Relaxed structures from a DFT study of the Σ75 (7-51)[11-2] symmetric tilt grain boundary in fluorite CoSi2

They can include metastable forms and reference structures, such as a clean host or a free molecule. Learned potentials proposed many of the starting structures, and made any amorphous part.

One form of the boundary (86 Co and 172 Si atoms), relaxed in r2SCAN:
258
Lattice="13.0204 0 0 3.2551 9.3966 0 0 0 26.6498" pbc="T T T"
Si 5.992 8.421 0.061
Si 12.504 8.429 0.069
Si 0.536 0.583 0.246
Si 7.055 0.594 0.233
Co 2.714 1.316 0.388
Co 9.234 1.322 0.407
Si 4.89 2.067 0.525
Si 11.41 2.066 0.551
Si 2.69 3.555 0.88
Si 9.21 3.567 0.883
Co 4.871 4.335 0.988
Co 11.382 4.344 1.027
Si 7.036 5.079 1.189
Si 13.561 5.077 1.199
Si 4.906 6.579 1.643
Si 11.419 6.592 1.644
Co 13.613 7.299 1.82
Co 7.089 7.3 1.851
Si 9.254 8.041 1.929
Si 15.789 8.025 1.943
Si 3.814 0.193 2.058
Si 10.312 0.187 2.092
Co 5.987 0.943 2.239
Co 12.499 0.914 2.274
Si 1.642 1.688 2.393
Si 8.151 1.702 2.389
Si 5.926 3.217 2.654
Si 12.444 3.199 2.668
Co 1.594 3.975 2.914
Co 8.109 3.997 2.907
Si 3.733 4.712 2.879
Si 10.242 4.757 2.918
Si 8.204 6.279 3.576
Si 14.713 6.262 3.554
Si 12.588 7.622 3.814
Co 3.888 6.77 3.864
Co 10.412 6.845 3.909
Si 6.033 7.617 3.919
Si 10.306 9.183 3.879
Si 3.853 9.108 3.953
Co 2.766 0.515 4.06
Co 9.225 0.486 4.121
Si 4.838 1.39 4.126
Si 11.341 1.384 4.146
Si 2.732 2.815 4.503
Si 9.258 2.847 4.477
Co 4.77 3.8 4.59
Co 11.295 3.78 4.592
Si 6.946 4.51 4.697
Si 13.461 4.528 4.7
Co 6.065 0.361 5.888
Co 12.565 0.401 5.888
Si 1.673 1.073 5.888
Si 8.139 1.259 5.888
Si 6.064 2.587 5.888
Si 12.632 2.591 5.888
Si 11.382 5.763 5.888
Si 4.843 5.864 5.888
Co 7.088 6.54 5.888
Co 13.595 6.61 5.888
Si 2.806 7.427 5.888
Si 9.206 7.376 5.888
Co 11.438 8.206 5.888
Si 7.117 8.935 5.888
Si 13.722 8.975 5.888
Si 6.946 4.51 7.08
Si 13.461 4.528 7.077
Co 4.77 3.8 7.186
Co 11.295 3.78 7.184
Si 2.732 2.815 7.274
Si 9.258 2.847 7.299
Si 11.341 1.384 7.63
Co 2.766 0.515 7.716
Co 9.225 0.486 7.656
Si 4.838 1.39 7.651
Si 3.853 9.108 7.824
Co 3.888 6.77 7.913
Co 10.412 6.845 7.867
Si 6.033 7.617 7.857
Si 10.306 9.183 7.897
Si 12.588 7.622 7.963
Si 8.204 6.279 8.201
Si 14.713 6.262 8.222
Co 1.594 3.975 8.863
Co 8.109 3.997 8.87
Si 3.733 4.712 8.897
Si 10.242 4.757 8.858
Si 5.926 3.217 9.122
Si 12.444 3.199 9.108
Si 1.642 1.688 9.384
Si 8.151 1.702 9.387
Co 5.987 0.943 9.537
Co 12.499 0.914 9.502
Si 3.814 0.193 9.719
Si 10.312 0.187 9.684
Si 9.254 8.041 9.848
Si 15.789 8.025 9.834
Co 7.089 7.3 9.925
Co 13.613 7.299 9.956
Si 4.906 6.579 10.133
Si 11.419 6.592 10.133
Si 7.036 5.079 10.588
Si 13.561 5.077 10.577
Co 11.382 4.344 10.75
Co 4.871 4.335 10.788
Si 2.69 3.555 10.896
Si 9.21 3.567 10.894
Si 11.41 2.066 11.225
Si 4.89 2.067 11.251
Co 2.714 1.316 11.388
Co 9.234 1.322 11.369
Si 0.536 0.583 11.53
Si 7.055 0.594 11.544
Si 5.992 8.421 11.715
Si 12.504 8.429 11.707
Co 3.81 7.698 11.838
Co 10.314 7.7 11.824
Si 8.125 6.959 12.023
Si 14.65 6.958 12.023
Si 3.774 5.476 12.404
Si 10.281 5.475 12.381
Co 1.628 4.698 12.551
Co 8.138 4.698 12.551
Si 5.994 3.921 12.721
Si 12.501 3.921 12.697
Si 1.625 2.439 13.078
Si 8.151 2.438 13.078
Co 5.961 1.697 13.277
Co 12.465 1.699 13.264
Si 3.772 0.967 13.394
Si 10.284 0.975 13.386
Si 9.22 8.803 13.558
Si 15.739 8.813 13.571
Co 7.042 8.074 13.732
Co 13.561 8.081 13.713
Si 11.386 7.329 13.85
Si 4.866 7.33 13.876
Si 7.065 5.83 14.207
Si 13.585 5.842 14.205
Co 11.405 5.062 14.313
Co 4.893 5.053 14.352
Si 2.715 4.319 14.524
Si 9.24 4.317 14.514
Si 4.857 2.805 14.969
Si 11.369 2.818 14.968
Co 2.662 2.098 15.145
Co 9.187 2.096 15.176
Si 0.486 1.372 15.268
Si 7.021 1.356 15.254
Si 5.963 9.209 15.417
Si 12.462 9.203 15.383
Co 3.777 8.483 15.599
Co 10.289 8.454 15.564
Si 8.125 7.695 15.714
Si 14.634 7.709 15.717
Si 3.832 6.198 15.993
Si 10.349 6.179 15.979
Si 6.034 4.639 16.243
Si 12.543 4.685 16.204
Co 8.166 5.4 16.232
Co 14.682 5.422 16.239
Si 1.562 3.135 16.879
Si 8.072 3.118 16.9
Si 3.687 1.774 17.139
Si 5.969 0.214 17.204
Si 10.242 1.78 17.244
Co 5.863 2.552 17.234
Co 12.388 2.627 17.189
Si 12.423 0.288 17.278
Co 7.051 8.91 17.445
Co 13.51 8.881 17.385
Si 4.934 8.013 17.471
Si 11.437 8.007 17.451
Si 7.018 6.55 17.802
Si 13.544 6.582 17.827
Co 4.981 5.617 17.917
Co 11.505 5.596 17.915
Si 2.814 4.869 18.025
Si 9.329 4.887 18.022
Si 2.554 0.421 19.213
Si 9.158 0.462 19.213
Co 4.838 1.19 19.213
Si 7.069 2.02 19.213
Si 13.469 1.97 19.213
Co 2.68 2.786 19.213
Co 9.188 2.857 19.213
Si 11.433 3.533 19.213
Si 4.894 3.634 19.213
Si 3.643 6.805 19.213
Si 10.211 6.81 19.213
Si 8.136 8.138 19.213
Si 14.603 8.324 19.213
Co 3.711 8.996 19.213
Co 10.21 9.036 19.213
Si 2.814 4.869 20.402
Si 9.329 4.887 20.405
Co 4.981 5.617 20.509
Co 11.505 5.596 20.511
Si 7.018 6.55 20.624
Si 13.544 6.582 20.599
Si 4.934 8.013 20.955
Si 11.437 8.007 20.975
Co 7.051 8.91 20.981
Co 13.51 8.881 21.041
Si 12.423 0.288 21.148
Si 5.969 0.214 21.222
Si 10.242 1.78 21.182
Co 5.863 2.552 21.192
Co 12.388 2.627 21.238
Si 3.687 1.774 21.288
Si 1.562 3.135 21.547
Si 8.072 3.118 21.526
Si 6.034 4.639 22.183
Si 12.543 4.685 22.222
Co 8.166 5.4 22.195
Co 14.682 5.422 22.188
Si 3.832 6.198 22.433
Si 10.349 6.179 22.447
Si 8.125 7.695 22.712
Si 14.634 7.709 22.709
Co 3.777 8.483 22.827
Co 10.289 8.454 22.862
Si 5.963 9.209 23.009
Si 12.462 9.203 23.043
Si 0.486 1.372 23.159
Si 7.021 1.356 23.173
Co 9.187 2.096 23.25
Co 2.662 2.098 23.281
Si 4.857 2.805 23.457
Si 11.369 2.818 23.458
Si 2.715 4.319 23.902
Si 9.24 4.317 23.912
Co 4.893 5.053 24.074
Co 11.405 5.062 24.113
Si 7.065 5.83 24.219
Si 13.585 5.842 24.221
Si 4.866 7.33 24.55
Si 11.386 7.329 24.576
Co 7.042 8.074 24.694
Co 13.561 8.081 24.713
Si 9.22 8.803 24.868
Si 15.739 8.813 24.855
Si 3.772 0.967 25.032
Si 10.284 0.975 25.04
Co 5.961 1.697 25.149
Co 12.465 1.699 25.162
Si 1.625 2.439 25.348
Si 8.151 2.438 25.348
Si 5.994 3.921 25.706
Si 12.501 3.921 25.729
Co 1.628 4.698 25.876
Co 8.138 4.698 25.876
Si 3.774 5.476 26.022
Si 10.281 5.475 26.045
Si 8.125 6.959 26.403
Si 14.65 6.958 26.403
Co 3.81 7.698 26.589
Co 10.314 7.7 26.602

One form of the boundary (82 Co and 164 Si atoms), relaxed in r2SCAN:
246
Lattice="13.0204 0 0 3.2551 9.3966 0 0 0 25.4664" pbc="T T T"
Co 9.78 4.545 0.053
Co 3.25 4.563 0.07
Si 5.424 5.305 0.199
Si 11.946 5.295 0.206
Si 9.726 6.819 0.414
Si 3.192 6.825 0.466
Co 5.371 7.591 0.556
Co 11.918 7.58 0.554
Si 7.557 8.319 0.716
Si 14.096 8.308 0.765
Si 2.199 0.412 1.281
Si 8.73 0.413 1.258
Co 4.377 1.137 1.475
Co 10.909 1.131 1.507
Si 6.577 1.862 1.558
Si 13.086 1.867 1.585
Si 4.355 3.419 1.72
Si 10.852 3.42 1.748
Co 6.532 4.148 1.897
Co 13.036 4.162 1.931
Si 2.168 4.95 2.046
Si 8.674 4.96 2.008
Si 6.457 6.46 2.24
Si 12.944 6.478 2.285
Co 8.618 7.239 2.406
Si 10.765 7.964 2.44
Co 15.131 7.233 2.535
Si 4.273 7.95 2.502
Si 5.494 0.114 3.152
Si 12.015 0.115 3.231
Co 7.72 0.631 3.441
Co 1.217 0.604 3.51
Si 3.347 1.471 3.542
Si 9.852 1.526 3.532
Si 1.13 2.951 3.598
Si 7.621 2.969 3.583
Co 3.285 3.783 3.701
Co 9.766 3.856 3.726
Si 5.381 4.637 3.759
Si 11.853 4.676 3.768
Si 3.308 6.093 4.138
Si 9.713 6.187 4.125
Co 5.395 7.077 4.204
Co 11.753 7.163 4.254
Si 7.663 7.708 4.341
Si 13.99 7.764 4.338
Si 6.619 1.268 5.445
Co 4.472 0.353 5.51
Co 10.933 0.403 5.526
Si 13.128 1.295 5.51
Si 4.36 2.754 5.514
Si 10.898 2.787 5.511
Co 6.486 3.565 5.516
Co 13.045 3.663 5.504
Si 2.17 4.339 5.512
Si 8.603 4.314 5.525
Si 6.617 5.774 5.518
Si 13.063 5.859 5.52
Si 5.434 9.129 5.516
Si 11.936 9.153 5.475
Co 9.564 7.912 6.063
Si 13.988 7.74 6.725
Co 5.3 7.036 6.803
Co 11.78 7.113 6.825
Si 7.378 7.777 6.785
Si 3.242 6.048 6.914
Si 9.79 5.956 7.049
Co 3.252 3.743 7.336
Co 9.762 3.747 7.326
Si 5.339 4.606 7.257
Si 11.885 4.588 7.271
Si 1.106 2.922 7.428
Si 7.614 2.874 7.414
Co 7.703 0.508 7.466
Co 1.192 0.579 7.521
Si 3.329 1.446 7.472
Si 9.842 1.447 7.481
Si 5.499 0.119 7.804
Si 12.009 0.084 7.81
Co 15.123 7.202 8.53
Co 8.643 7.266 8.53
Si 4.256 7.913 8.544
Si 10.797 7.922 8.619
Si 6.453 6.41 8.761
Si 12.956 6.415 8.769
Si 2.158 4.909 9.003
Si 8.653 4.911 9.02
Co 6.529 4.101 9.105
Co 13.031 4.106 9.123
Si 4.348 3.359 9.297
Si 10.857 3.353 9.302
Co 4.386 1.066 9.526
Co 10.891 1.073 9.531
Si 6.566 1.818 9.455
Si 13.08 1.812 9.455
Si 2.203 0.363 9.741
Si 8.729 0.367 9.746
Si 7.559 8.252 10.301
Si 14.091 8.254 10.292
Co 5.393 7.533 10.46
Co 11.92 7.53 10.489
Si 3.203 6.765 10.575
Si 9.72 6.771 10.59
Si 5.418 5.245 10.817
Si 11.935 5.246 10.836
Co 3.255 4.495 10.959
Co 9.759 4.503 10.958
Si 7.603 3.725 11.111
Si 14.122 3.723 11.113
Si 3.283 2.203 11.312
Si 9.803 2.207 11.32
Co 7.629 1.434 11.438
Co 1.118 1.437 11.464
Si 5.438 0.722 11.609
Si 11.958 0.715 11.6
Si 4.325 8.617 12.158
Si 10.828 8.616 12.157
Co 8.638 7.897 12.292
Co 15.167 7.892 12.306
Si 6.463 7.142 12.456
Si 12.999 7.13 12.457
Si 8.653 5.613 12.649
Si 2.161 5.606 12.66
Co 13.025 4.834 12.803
Co 6.495 4.852 12.786
Si 4.329 4.102 12.939
Si 10.852 4.091 12.932
Si 6.55 2.577 13.147
Si 13.084 2.572 13.2
Co 4.357 1.817 13.287
Co 10.905 1.805 13.289
Si 8.719 1.078 13.449
Si 2.179 1.089 13.498
Si 7.545 8.984 13.991
Si 14.077 8.985 14.014
Co 5.367 8.265 14.24
Co 11.899 8.259 14.208
Si 3.19 7.53 14.318
Si 9.699 7.535 14.291
Si 5.424 5.976 14.481
Si 11.92 5.978 14.453
Co 9.743 5.249 14.63
Si 7.602 4.437 14.741
Co 3.239 5.235 14.664
Si 14.108 4.446 14.779
Si 3.331 2.919 15.018
Si 9.818 2.936 14.973
Co 7.657 2.158 15.139
Si 5.51 1.433 15.173
Si 12.003 1.447 15.235
Co 1.145 2.164 15.268
Si 10.781 9.283 15.885
Si 4.26 9.281 15.964
Co 8.555 8.766 16.174
Co 15.059 8.793 16.244
Si 8.655 6.428 16.316
Si 15.146 6.446 16.331
Si 6.424 7.871 16.265
Si 12.928 7.925 16.276
Co 12.99 5.614 16.434
Si 4.422 4.72 16.501
Si 10.895 4.76 16.493
Co 6.51 5.54 16.459
Co 10.88 2.32 16.937
Si 6.562 3.21 16.858
Si 12.967 3.304 16.872
Co 4.523 2.234 16.987
Si 2.285 1.633 17.071
Si 8.612 1.689 17.074
Si 4.34 0.243 18.208
Si 10.841 0.268 18.249
Si 14.106 5.057 18.245
Co 3.23 5.733 18.238
Co 9.789 5.832 18.249
Si 5.377 6.61 18.244
Si 11.915 6.643 18.248
Si 3.147 8.102 18.243
Si 9.656 8.129 18.178
Co 11.803 9.044 18.244
Si 3.212 3.537 18.253
Si 9.659 3.623 18.252
Si 7.673 5.083 18.258
Co 5.343 8.994 18.26
Co 6.712 1.485 18.797
Si 8.897 1.619 19.518
Si 2.288 1.656 19.459
Co 10.975 2.36 19.536
Co 4.496 2.284 19.558
Si 13.034 3.349 19.647
Si 6.485 3.441 19.783
Si 4.391 4.808 20.005
Si 10.936 4.791 19.99
Co 6.513 5.65 20.059
Co 13.023 5.653 20.069
Si 8.662 6.523 20.147
Si 15.17 6.475 20.161
Si 6.434 7.95 20.214
Si 12.946 7.95 20.205
Co 8.572 8.888 20.2
Co 15.083 8.818 20.254
Si 4.266 9.312 20.543
Si 10.776 9.278 20.537
Si 12.019 1.484 21.277
Co 7.632 2.131 21.263
Co 1.152 2.195 21.263
Si 5.479 1.474 21.352
Si 3.319 2.982 21.502
Si 9.823 2.987 21.494
Si 14.118 4.488 21.736
Si 7.622 4.486 21.753
Co 9.747 5.295 21.838
Co 3.245 5.291 21.856
Si 5.418 6.043 22.035
Si 11.927 6.038 22.031
Si 3.195 7.584 22.188
Si 9.71 7.579 22.188
Co 5.385 8.324 22.264
Co 11.89 8.331 22.259
Si 7.547 9.03 22.479
Si 14.072 9.033 22.474
Si 2.184 1.143 23.026
Si 8.716 1.145 23.034
Co 4.355 1.866 23.222
Co 10.882 1.864 23.193
Si 6.555 2.625 23.324
Si 13.072 2.632 23.308
Si 4.34 4.15 23.569
Si 10.858 4.151 23.55
Co 6.517 4.894 23.692
Co 13.021 4.902 23.692
Si 2.154 5.674 23.846
Si 8.672 5.671 23.844
Si 12.993 7.194 24.045
Si 6.472 7.19 24.053
Co 8.647 7.962 24.171
Co 15.157 7.96 24.197
Si 4.317 8.682 24.334
Si 10.838 8.675 24.342
Si 5.447 0.781 24.89
Si 11.95 0.779 24.892
Co 1.108 1.505 25.039
Co 7.638 1.5 25.025
Si 3.277 2.266 25.19
Si 9.813 2.255 25.189
Si 7.623 3.784 25.382
Si 14.115 3.79 25.393

One form of the boundary (42 Co and 84 Si atoms), relaxed in r2SCAN:
126
Lattice="6.5102 0 0 -3.2551 9.3966 0 0 0 26.156" pbc="T T T"
Co 3.742 7.755 0.004
Si -0.594 8.498 0.118
Si 0.49 0.655 0.302
Co 2.665 1.403 0.437
Si 4.842 2.146 0.589
Si 2.603 3.647 0.949
Co 4.785 4.389 1.095
Si 0.457 5.136 1.252
Si -1.672 6.636 1.685
Co 0.513 7.368 1.861
Si 2.684 8.106 1.983
Si 3.779 0.255 2.084
Co 5.927 1.022 2.304
Si 1.557 1.793 2.394
Si -0.672 3.316 2.804
Co 1.49 4.057 3.012
Si 3.664 4.77 3.013
Si 1.596 6.341 3.603
Co 3.815 6.882 3.844
Si -0.545 7.73 3.881
Si -2.716 9.21 3.934
Co 2.689 0.637 4.017
Si 4.779 1.496 4.186
Si 2.646 2.894 4.538
Co 4.673 3.913 4.876
Si 0.403 4.593 4.861
Co 5.969 0.46 5.838
Si 1.555 1.133 5.842
Si -1.694 6.132 5.786
Co 0.559 6.739 5.777
Si 2.729 7.524 5.841
Si 0.559 9.019 5.782
Si -0.58 2.646 6.186
Si 2.98 2.835 6.991
Co -0.345 4.646 6.959
Co 2.715 0.549 7.608
Si 4.806 1.151 7.617
Si -2.665 9.112 7.719
Co 3.869 6.808 7.811
Si -0.48 7.641 7.755
Si 1.547 6.124 7.884
Si 3.952 4.671 8.505
Co 1.768 3.938 8.57
Si -0.387 3.173 8.825
Si 1.66 1.671 9.262
Co 6.022 0.893 9.419
Si 3.842 0.097 9.585
Si 2.772 7.949 9.659
Co 0.601 7.231 9.751
Si -1.578 6.514 9.957
Si 0.645 5.005 10.338
Co 4.965 4.235 10.481
Si 2.778 3.525 10.636
Si 4.932 2.014 11.087
Co 2.766 1.272 11.215
Si 0.604 0.511 11.374
Si -0.49 8.355 11.537
Co 3.847 7.622 11.654
Si 1.674 6.879 11.813
Si 3.886 5.376 12.173
Co 1.713 4.632 12.342
Si -0.462 3.879 12.495
Si 1.688 2.393 12.893
Co -0.487 1.642 13.082
Si 3.849 0.899 13.196
Si 2.765 8.741 13.38
Co 0.59 7.993 13.515
Si -1.586 7.251 13.667
Si 0.652 5.749 14.027
Co -1.53 5.008 14.173
Si 2.798 4.261 14.33
Si 4.927 2.76 14.763
Co 2.742 2.028 14.939
Si 0.571 1.291 15.061
Si -0.523 9.141 15.162
Co -2.671 8.375 15.382
Si 1.698 7.604 15.472
Si 3.927 6.081 15.882
Si -0.409 4.626 16.091
Co 1.766 5.34 16.09
Si 1.659 3.055 16.681
Co -0.56 2.514 16.922
Si 5.971 0.186 17.012
Si 3.8 1.667 16.959
Co 0.566 8.76 17.095
Si -1.524 7.901 17.264
Si 0.609 6.503 17.616
Si 2.852 4.804 17.939
Co -1.418 5.483 17.954
Si 2.696 0.377 18.86
Si 0.526 1.873 18.919
Co 2.696 2.658 18.855
Si 4.949 3.265 18.864
Si 1.7 8.264 18.92
Co -2.714 8.936 18.916
Si 3.835 6.75 19.263
Co 3.6 4.751 20.037
Si 0.275 6.561 20.069
Si -1.551 8.246 20.695
Co 0.54 8.848 20.686
Si 5.92 0.285 20.797
Si 3.735 1.755 20.833
Co -0.614 2.589 20.889
Si 1.708 3.273 20.962
Si -0.696 4.726 21.583
Co 1.487 5.458 21.648
Si 3.642 6.224 21.903
Si 1.595 7.726 22.34
Co -2.767 8.504 22.497
Si 0.484 1.448 22.737
Si -0.586 9.3 22.663
Co 2.654 2.166 22.829
Si 4.833 2.883 23.035
Si 2.61 4.391 23.416
Co -1.71 5.162 23.558
Si 0.477 5.872 23.714
Si -1.677 7.383 24.165
Co 0.489 8.125 24.293
Si 2.651 8.886 24.452
Si 3.745 1.042 24.615
Co -0.592 1.775 24.732
Si 1.581 2.517 24.89
Si -0.631 4.021 25.251
Co 1.542 4.765 25.42
Si 3.717 5.518 25.573
Si 1.567 7.004 25.971

One form of the boundary (38 Co and 76 Si atoms), relaxed in r2SCAN:
114
Lattice="6.5102 0 0 -3.2551 9.3966 0 0 0 23.49" pbc="T T T"
Si 0.544 0.741 0.466
Co 2.698 1.484 0.624
Si 4.884 2.228 0.755
Si 2.701 3.767 1.012
Co 4.893 4.484 1.164
Si 0.568 5.227 1.306
Si -1.548 6.757 1.424
Co 0.585 7.537 1.643
Si 2.719 8.286 1.762
Si 3.775 0.383 2.3
Co 5.934 1.138 2.504
Si 1.649 1.866 2.639
Si -0.524 3.411 2.927
Co 1.657 4.088 3.086
Si 3.823 4.777 3.196
Si 1.663 6.356 3.27
Co 3.843 7.078 3.326
Si -0.527 7.886 3.574
Si -2.635 9.3 3.896
Co 2.662 0.707 4.441
Si 4.76 1.656 4.366
Si 2.659 3.035 4.996
Si -1.546 6.081 5.019
Co 4.941 3.79 5.136
Si 0.634 4.534 5.054
Si 2.758 7.467 5.192
Co 0.637 6.895 5.279
Si 1.205 9.277 5.923
Si -2.388 9.211 6.298
Co 3.972 6.861 6.929
Si -0.535 7.78 6.901
Si 3.746 4.476 7.023
Co -0.499 5.341 7.018
Co 1.571 3.774 7.101
Si 1.823 6.059 7.058
Si -0.648 2.917 7.154
Co 5.865 0.685 7.772
Si 1.472 1.632 7.825
Si 0.589 9.317 8.3
Si 2.715 7.867 8.579
Co 0.557 7.019 8.721
Co 4.893 4.128 9.01
Si -1.627 6.411 8.951
Si 0.595 4.759 9.059
Si 2.717 3.41 9.245
Si 4.872 1.903 9.542
Co 2.658 1.136 9.682
Si 0.49 0.384 9.886
Si -0.549 8.257 10.389
Co 3.786 7.554 10.54
Si 1.642 6.761 10.706
Si 3.808 5.238 10.881
Co 1.647 4.483 11.026
Si -0.566 3.774 11.14
Si 1.595 2.233 11.421
Co 5.914 1.491 11.534
Si 3.761 0.747 11.724
Si 2.711 8.656 12.211
Co 0.557 7.913 12.369
Si -1.629 7.168 12.5
Si 0.554 5.629 12.757
Co -1.638 4.913 12.909
Si 2.688 4.17 13.051
Si 4.803 2.64 13.169
Co 2.671 1.86 13.388
Si 0.536 1.111 13.507
Si -0.52 9.013 14.045
Co -2.679 8.258 14.249
Si 1.606 7.531 14.384
Si 3.779 5.986 14.672
Co 1.598 5.308 14.832
Si -0.568 4.62 14.941
Si 1.592 3.04 15.015
Co -0.588 2.319 15.071
Si 3.782 1.511 15.319
Si 5.89 0.097 15.641
Si -1.505 7.741 16.111
Co 0.593 8.689 16.186
Si 0.596 6.362 16.741
Si 4.802 3.315 16.764
Si 2.621 4.863 16.799
Si 0.497 1.93 16.937
Co -1.686 5.606 16.881
Co 2.619 2.501 17.024
Si 2.05 0.119 17.668
Si 5.643 0.185 18.043
Si 3.79 1.617 18.646
Co -0.717 2.536 18.674
Si 1.432 3.337 18.803
Co 3.754 4.056 18.763
Si -0.49 4.92 18.768
Co 1.684 5.623 18.846
Si 3.903 6.479 18.899
Co -2.61 8.712 19.517
Si 1.783 7.765 19.57
Si 2.666 0.08 20.045
Si 0.54 1.53 20.324
Co 2.698 2.377 20.466
Si 4.882 2.985 20.696
Si 2.66 4.637 20.804
Co -1.638 5.269 20.755
Si 0.538 5.987 20.99
Si -1.617 7.494 21.287
Co 0.597 8.261 21.427
Si 2.765 9.013 21.631
Si 3.805 1.14 22.134
Co -0.531 1.843 22.285
Si 1.613 2.636 22.451
Si -0.553 4.159 22.626
Co 1.608 4.914 22.771
Si 3.821 5.623 22.885
Si 1.66 7.164 23.166
Co -2.659 7.905 23.279
Si -0.506 8.649 23.469

One form of the boundary (42 Co and 84 Si atoms), relaxed in r2SCAN:
126
Lattice="6.5102 0 0 -3.2551 9.3966 0 0 0 25.9469" pbc="T T T"
Si 0.762 0.965 0.224
Co 2.948 1.7 0.349
Si 5.128 2.457 0.541
Si 3.021 3.932 0.98
Co -1.324 4.699 1.131
Si 0.843 5.453 1.314
Si -1.395 6.978 1.577
Co 0.79 7.715 1.689
Si 2.967 8.458 1.829
Si 4.038 0.583 2.053
Co -0.312 1.339 2.228
Si 1.879 2.078 2.366
Si -0.201 3.573 2.755
Co 1.983 4.326 3.001
Si 4.131 5.104 3.118
Si 1.867 6.615 3.424
Co -2.496 7.368 3.632
Si -0.283 8.041 3.689
Si 0.693 0.215 3.925
Co 2.91 0.895 4.017
Si 5.088 1.713 4.185
Si 3.067 3.154 4.631
Co -1.183 4.004 4.768
Si 0.928 4.778 4.911
Si -1.407 6.307 5.313
Co 0.772 6.931 5.562
Si 2.904 7.754 5.611
Si 0.685 9.19 5.769
Si 1.753 1.22 5.883
Co 6.04 0.757 6.049
Si 4.184 4.417 6.528
Si 0.11 3.109 6.554
Co 2.529 2.989 6.916
Si 4.443 1.754 7.275
Si 1.592 6.021 7.506
Co 3.89 6.555 7.522
Si -0.452 7.51 7.515
Si -2.599 8.894 7.591
Co 2.72 0.423 7.735
Co 1.112 4.043 8.616
Si 3.298 4.495 8.643
Si 1.348 1.735 8.94
Si -0.835 2.992 8.904
Co 5.748 0.668 8.962
Si 2.654 7.674 9.391
Si 0.532 8.981 9.437
Co 0.511 6.724 9.498
Si -1.763 6.238 9.762
Co 4.501 4.016 10.465
Si 0.163 4.724 10.469
Si 2.361 3.251 10.624
Co 2.485 0.908 10.784
Si 4.638 1.715 10.849
Si 0.283 0.212 11.059
Si -0.735 8.024 11.341
Co 3.598 7.328 11.44
Si 1.424 6.554 11.696
Si 3.474 5.1 12.159
Co 1.316 4.301 12.327
Si -0.865 3.563 12.45
Si 1.388 2.023 12.658
Co 5.72 1.298 12.791
Si 3.531 0.566 12.925
Si 2.493 8.431 13.197
Co 0.307 7.696 13.322
Si -1.873 6.939 13.515
Si 0.234 5.465 13.954
Co 4.579 4.698 14.105
Si 2.412 3.944 14.288
Si 4.651 2.418 14.551
Co 2.465 1.681 14.663
Si 0.288 0.938 14.802
Si -0.782 8.814 15.026
Co 3.567 8.058 15.202
Si 1.376 7.318 15.34
Si 3.456 5.824 15.728
Co 1.272 5.071 15.975
Si -0.876 4.293 16.091
Si 1.388 2.782 16.398
Co 5.751 2.029 16.605
Si 3.538 1.355 16.663
Si 2.563 9.182 16.899
Co 0.345 8.502 16.99
Si -1.833 7.684 17.159
Si 0.188 6.242 17.605
Co 4.438 5.392 17.742
Si 2.327 4.618 17.885
Si 4.662 3.09 18.287
Co 2.483 2.465 18.535
Si 0.351 1.643 18.584
Si 2.57 0.207 18.743
Si 1.502 8.177 18.857
Co -2.785 8.64 19.023
Si -0.929 4.979 19.502
Si 3.145 6.288 19.528
Co 0.726 6.408 19.889
Si -1.188 7.643 20.249
Si 3.708 1.887 20.488
Co -0.635 2.842 20.495
Si 1.664 3.375 20.48
Si 5.854 0.503 20.564
Co 0.535 8.974 20.708
Si -0.043 4.901 21.616
Co 2.143 5.353 21.59
Si 4.09 6.405 21.877
Si 1.907 7.662 21.913
Co -2.493 8.729 21.935
Si 2.723 0.416 22.411
Si 0.601 1.722 22.364
Co 2.744 2.673 22.472
Si 5.018 3.159 22.736
Si 3.093 4.673 23.443
Co -1.245 5.381 23.439
Si 0.894 6.146 23.598
Si -1.383 7.681 23.823
Co 0.77 8.489 23.757
Si 2.972 9.185 24.033
Si 3.99 1.373 24.314
Co -0.343 2.069 24.413
Si 1.831 2.843 24.669
Si -0.219 4.297 25.132
Co 1.939 5.096 25.3
Si 4.12 5.834 25.423
Si 1.867 7.374 25.632
Co -2.465 8.098 25.764
Si -0.276 8.83 25.898
